Relaxed structures: Fm-3m Cs2PbCl6(110) on P4/nmm AgLaOS(102)

2 cells of Cs2PbCl6(110) on 3 of AgLaOS(102), with [1-12] along [010]; the film is strained by +1.1% and −4.3% in the plane and +1.9% along its normal. The learned potential PET-MAD placed the film on the substrate, for up to three pairs of terminations. DFT then relaxed up to 6 Å on each side of the interface, with the rest of the substrate held and the rest of the film rigid, and the same atoms of each slab alone.

The interface (36 Ag, 60 Cl, 20 Cs, 36 La, 36 O, 10 Pb and 36 S atoms), relaxed in r2SCAN+rVV10:
234
Lattice="-12.1564 0 0 -4.0521 -12.118 0 0 0 50.4" pbc="T T F"
O -12.155 -7.492 6.684
O -8.103 -7.492 6.684
O -4.051 -7.492 6.684
S -12.154 -10.886 6.948
S -8.102 -10.886 6.948
S -4.05 -10.886 6.948
Ag -12.154 -1.404 6.979
Ag -8.102 -1.404 6.979
Ag -4.05 -1.404 6.979
La -14.184 -8.402 7.418
La -10.132 -8.402 7.418
La -6.08 -8.402 7.418
La -12.157 -5.263 7.417
La -8.104 -5.263 7.417
La -4.052 -5.263 7.417
S -10.128 -2.852 7.54
S -6.076 -2.852 7.54
S -2.023 -2.852 7.54
Ag -14.181 -11.979 8.131
Ag -10.129 -11.979 8.131
Ag -6.077 -11.979 8.131
O -14.183 -6.176 8.168
O -10.131 -6.176 8.168
O -6.079 -6.176 8.168
Ag -12.157 -10.793 9.639
Ag -8.105 -10.793 9.639
Ag -4.053 -10.793 9.639
O -12.156 -4.812 9.673
O -8.104 -4.812 9.673
O -4.051 -4.812 9.673
S -12.152 -8.189 9.982
S -8.099 -8.189 9.982
S -4.047 -8.189 9.982
La -12.158 -2.51 10.311
La -8.106 -2.51 10.311
La -4.054 -2.51 10.311
La -10.131 -5.721 10.519
La -6.079 -5.721 10.519
La -2.027 -5.721 10.519
S -10.129 -0.061 10.793
S -6.076 -0.061 10.793
S -2.024 -0.061 10.793
O -10.13 -3.436 11.127
O -6.078 -3.436 11.127
O -2.026 -3.436 11.127
Ag -14.184 -9.517 11.155
Ag -10.132 -9.517 11.155
Ag -6.08 -9.517 11.155
Ag -12.156 -8.13 12.637
Ag -8.104 -8.13 12.637
Ag -4.052 -8.13 12.637
O -12.156 -2.071 12.637
O -8.104 -2.071 12.637
O -4.052 -2.071 12.637
S -12.156 -5.483 12.981
S -8.104 -5.483 12.981
S -4.052 -5.483 12.981
La -12.156 -11.918 13.32
La -8.104 -11.918 13.32
La -4.052 -11.918 13.32
La -10.13 -2.986 13.461
La -6.078 -2.986 13.461
La -2.026 -2.986 13.461
S -14.182 -9.422 13.8
S -10.13 -9.422 13.8
S -6.078 -9.422 13.8
Ag -14.182 -6.775 14.143
Ag -10.13 -6.775 14.143
Ag -6.078 -6.775 14.143
O -10.13 -0.716 14.143
O -6.078 -0.716 14.143
O -2.026 -0.716 14.143
O -12.156 -11.479 15.65
O -8.104 -11.479 15.65
O -4.052 -11.479 15.65
Ag -12.156 -5.42 15.65
Ag -8.104 -5.42 15.65
Ag -4.052 -5.42 15.65
S -12.156 -2.773 15.994
S -8.104 -2.773 15.994
S -4.052 -2.773 15.994
La -12.156 -9.208 16.332
La -8.104 -9.208 16.332
La -4.052 -9.208 16.332
La -10.13 -0.276 16.473
La -6.078 -0.276 16.473
La -2.026 -0.276 16.473
S -14.182 -6.712 16.812
S -10.13 -6.712 16.812
S -6.078 -6.712 16.812
O -14.182 -10.124 17.156
O -10.13 -10.124 17.156
O -6.078 -10.124 17.156
Ag -10.13 -4.065 17.156
Ag -6.078 -4.065 17.156
Ag -2.026 -4.065 17.156
O -12.134 -8.754 18.63
O -4.05 -8.759 18.629
O -8.096 -8.772 18.669
Ag -8.146 -2.772 18.842
Ag -4.071 -2.773 18.799
S -4.104 -0.152 18.933
S -8.092 -0.14 18.894
Ag -12.097 -2.699 18.982
S -0.085 -0.142 18.976
La -4.037 -6.507 19.411
La -14.177 -9.685 19.461
La -10.126 -9.7 19.485
La -6.058 -9.686 19.48
La -12.125 -6.497 19.461
La -8.087 -6.504 19.5
S -10.121 -4.017 19.794
S -6.075 -4.012 19.779
S -2.036 -3.996 19.778
O -10.106 -7.476 20.247
O -6.049 -7.455 20.213
O -14.164 -7.443 20.173
Ag -6.083 -1.204 20.299
Ag -2.284 -1.135 20.314
Ag -8.96 -0.992 20.98
Ag -11.803 -0.853 21.322
O -4.019 -6.126 21.72
S -12.215 -9.572 21.819
O -12.135 -6.123 21.767
O -8.051 -6.148 21.809
S -7.978 -9.7 21.974
S -3.952 -9.615 21.971
Ag -4.205 -0.085 22.364
Ag -11.268 -11.638 22.598
La -14.178 -7.132 22.568
La -10.101 -7.12 22.628
La -6.005 -7.105 22.616
Ag -14.157 -10.996 22.651
La -3.996 -3.975 22.652
S -1.815 -1.39 22.749
Ag -5.756 -11.035 22.754
S -6.061 -1.614 22.773
La -12.124 -4.072 22.967
S -10.143 -1.34 23.04
La -8.034 -4.05 23.058
O -10.087 -4.927 23.312
O -5.965 -4.909 23.338
O -2.033 -4.936 23.35
Ag -8.007 -10.083 24.368
Cl -10.797 -10.492 24.813
Cl -12.202 -7.353 24.762
Cl -3.988 -7.532 24.897
Cl -8.018 -7.222 24.86
Cl -3.866 -3.084 25.351
Cl -7.962 -2.764 25.703
Cl -11.978 -3.869 25.873
Pb -1.947 -5.626 26.313
Pb -5.841 -0.817 26.398
Cl -7.674 -10.913 26.615
Cs -14.017 -10.605 26.727
Cs -5.912 -5.149 27.025
Cs -1.731 -1.523 27.29
Cs -10.071 -8.202 27.386
Cl -13.314 -7.604 28.123
Cl -11.155 -11.383 28.255
Cl -4.934 -1.915 28.645
Cl -2.711 -4.588 28.684
Cl -8.953 -4.957 28.834
Cl -10.769 -1.596 28.832
Cl -4.724 -10.751 28.881
Cl -6.87 -7.912 28.916
Cs -8.029 -10.985 30.455
Cs -3.645 -7.726 30.619
Cl -5.812 -4.868 30.588
Cs -12.004 -4.762 30.612
Cs -7.744 -1.791 30.648
Cl -13.824 -10.806 30.688
Pb -7.862 -6.332 30.686
Cl -1.718 -1.637 30.688
Pb -11.804 -0.165 30.684
Cl -9.93 -7.816 30.797
Cl -4.786 -10.874 32.475
Cl -6.794 -7.749 32.474
Cl -8.838 -4.815 32.475
Cl -10.846 -1.69 32.474
Cl -10.87 -10.871 32.583
Cl -12.874 -7.751 32.583
Cl -2.765 -4.812 32.583
Cl -4.77 -1.692 32.583
Cl -7.794 -10.873 34.396
Cs -13.927 -10.806 34.399
Cs -9.815 -7.82 34.397
Cl -3.789 -7.752 34.401
Pb -13.897 -6.282 34.397
Cl -11.846 -4.814 34.396
Cs -5.823 -4.747 34.399
Cs -1.711 -1.761 34.397
Cl -7.841 -1.693 34.401
Pb -5.793 -0.223 34.397
Cl -10.864 -10.874 36.213
Cl -12.872 -7.749 36.212
Cl -2.76 -4.815 36.213
Cl -4.768 -1.69 36.212
Cl -4.792 -10.871 36.322
Cl -6.796 -7.751 36.321
Cl -8.844 -4.812 36.322
Cl -10.848 -1.692 36.321
Cl -13.872 -10.873 38.134
Cs -7.849 -10.806 38.138
Cl -9.867 -7.752 38.139
Cs -3.737 -7.82 38.136
Pb -7.819 -6.282 38.136
Cl -5.768 -4.814 38.134
Cs -11.901 -4.747 38.138
Cs -7.789 -1.761 38.136
Cl -1.763 -1.693 38.139
Pb -11.871 -0.223 38.136
Cl -4.774 -10.879 39.963
Cl -6.808 -7.745 39.96
Cl -8.827 -4.82 39.963
Cl -10.86 -1.686 39.96
Cl -10.839 -10.885 40.089
Cl -12.912 -7.738 40.091
Cl -2.735 -4.826 40.089
Cl -4.808 -1.679 40.091
Cs -13.883 -10.71 41.798
Cs -9.859 -7.915 41.795
Cs -5.779 -4.651 41.798
Cs -1.755 -1.856 41.795
Cl -7.759 -10.889 41.884
Cl -3.83 -7.73 41.893
Cl -11.811 -4.83 41.884
Cl -7.883 -1.671 41.893
Pb -13.898 -6.28 41.966
Pb -5.794 -0.221 41.966
Cl -10.88 -10.811 43.664
Cl -12.859 -7.81 43.662
Cl -2.775 -4.752 43.664
Cl -4.755 -1.751 43.662

The strained slab of Fm-3m Cs2PbCl6(110) alone (60 Cl, 20 Cs and 10 Pb atoms), relaxed in r2SCAN+rVV10:
90
Lattice="-12.1564 0 0 -4.0521 -12.118 0 0 0 32" pbc="T T F"
Cl -10.882 -10.817 6.736
Cl -12.843 -7.827 6.736
Cl -2.777 -4.757 6.736
Cl -4.739 -1.768 6.737
Pb -13.889 -6.293 8.425
Pb -5.785 -0.234 8.426
Cl -7.749 -10.901 8.537
Cl -3.822 -7.743 8.532
Cl -11.8 -4.842 8.536
Cl -7.875 -1.684 8.532
Cs -13.876 -10.717 8.62
Cs -9.849 -7.931 8.621
Cs -5.772 -4.657 8.62
Cs -1.746 -1.871 8.623
Cl -10.834 -10.898 10.318
Cl -12.895 -7.748 10.317
Cl -2.729 -4.839 10.317
Cl -4.792 -1.689 10.318
Cl -4.777 -10.889 10.457
Cl -6.792 -7.757 10.457
Cl -8.828 -4.829 10.457
Cl -10.844 -1.698 10.457
Cs -3.702 -7.822 12.248
Cs -11.92 -4.768 12.248
Cl -13.86 -10.874 12.273
Cs -7.867 -10.825 12.25
Cl -9.865 -7.771 12.273
Pb -7.81 -6.293 12.279
Cl -5.756 -4.815 12.273
Cs -7.755 -1.762 12.251
Cl -1.761 -1.712 12.273
Pb -11.862 -0.234 12.279
Cl -4.779 -10.885 14.083
Cl -6.788 -7.761 14.082
Cl -8.831 -4.826 14.083
Cl -10.84 -1.702 14.082
Cl -10.863 -10.882 14.191
Cl -12.867 -7.763 14.191
Cl -2.759 -4.823 14.191
Cl -4.763 -1.704 14.191
Cl -7.787 -10.884 16.004
Cs -13.92 -10.817 16.008
Cs -9.808 -7.831 16.006
Cl -3.783 -7.763 16.009
Pb -13.89 -6.293 16.005
Cl -11.839 -4.825 16.004
Cs -5.816 -4.758 16.008
Cs -1.704 -1.772 16.006
Cl -7.835 -1.704 16.009
Pb -5.786 -0.234 16.005
Cl -10.857 -10.885 17.821
Cl -12.866 -7.761 17.82
Cl -2.753 -4.826 17.821
Cl -4.761 -1.702 17.82
Cl -4.785 -10.882 17.93
Cl -6.789 -7.763 17.929
Cl -8.837 -4.823 17.93
Cl -10.841 -1.704 17.929
Cl -13.866 -10.884 19.742
Cs -7.842 -10.817 19.746
Cl -9.861 -7.763 19.747
Cs -3.73 -7.831 19.744
Pb -7.812 -6.293 19.744
Cs -11.894 -4.758 19.746
Cl -5.761 -4.825 19.742
Cs -7.782 -1.772 19.744
Cl -1.756 -1.704 19.747
Pb -11.864 -0.234 19.744
Cl -4.768 -10.89 21.571
Cl -6.801 -7.757 21.568
Cl -8.82 -4.831 21.571
Cl -10.853 -1.698 21.568
Cl -10.832 -10.896 21.697
Cl -12.905 -7.75 21.699
Cl -2.728 -4.837 21.697
Cl -4.801 -1.691 21.699
Cs -13.876 -10.721 23.406
Cs -9.852 -7.926 23.403
Cs -5.772 -4.662 23.406
Cs -1.748 -1.867 23.403
Cl -7.752 -10.901 23.492
Cl -3.824 -7.741 23.501
Cl -11.804 -4.842 23.492
Cl -7.876 -1.682 23.501
Pb -13.891 -6.291 23.574
Pb -5.787 -0.233 23.574
Cl -10.873 -10.823 25.272
Cl -12.852 -7.821 25.27
Cl -2.769 -4.764 25.272
Cl -4.748 -1.762 25.27
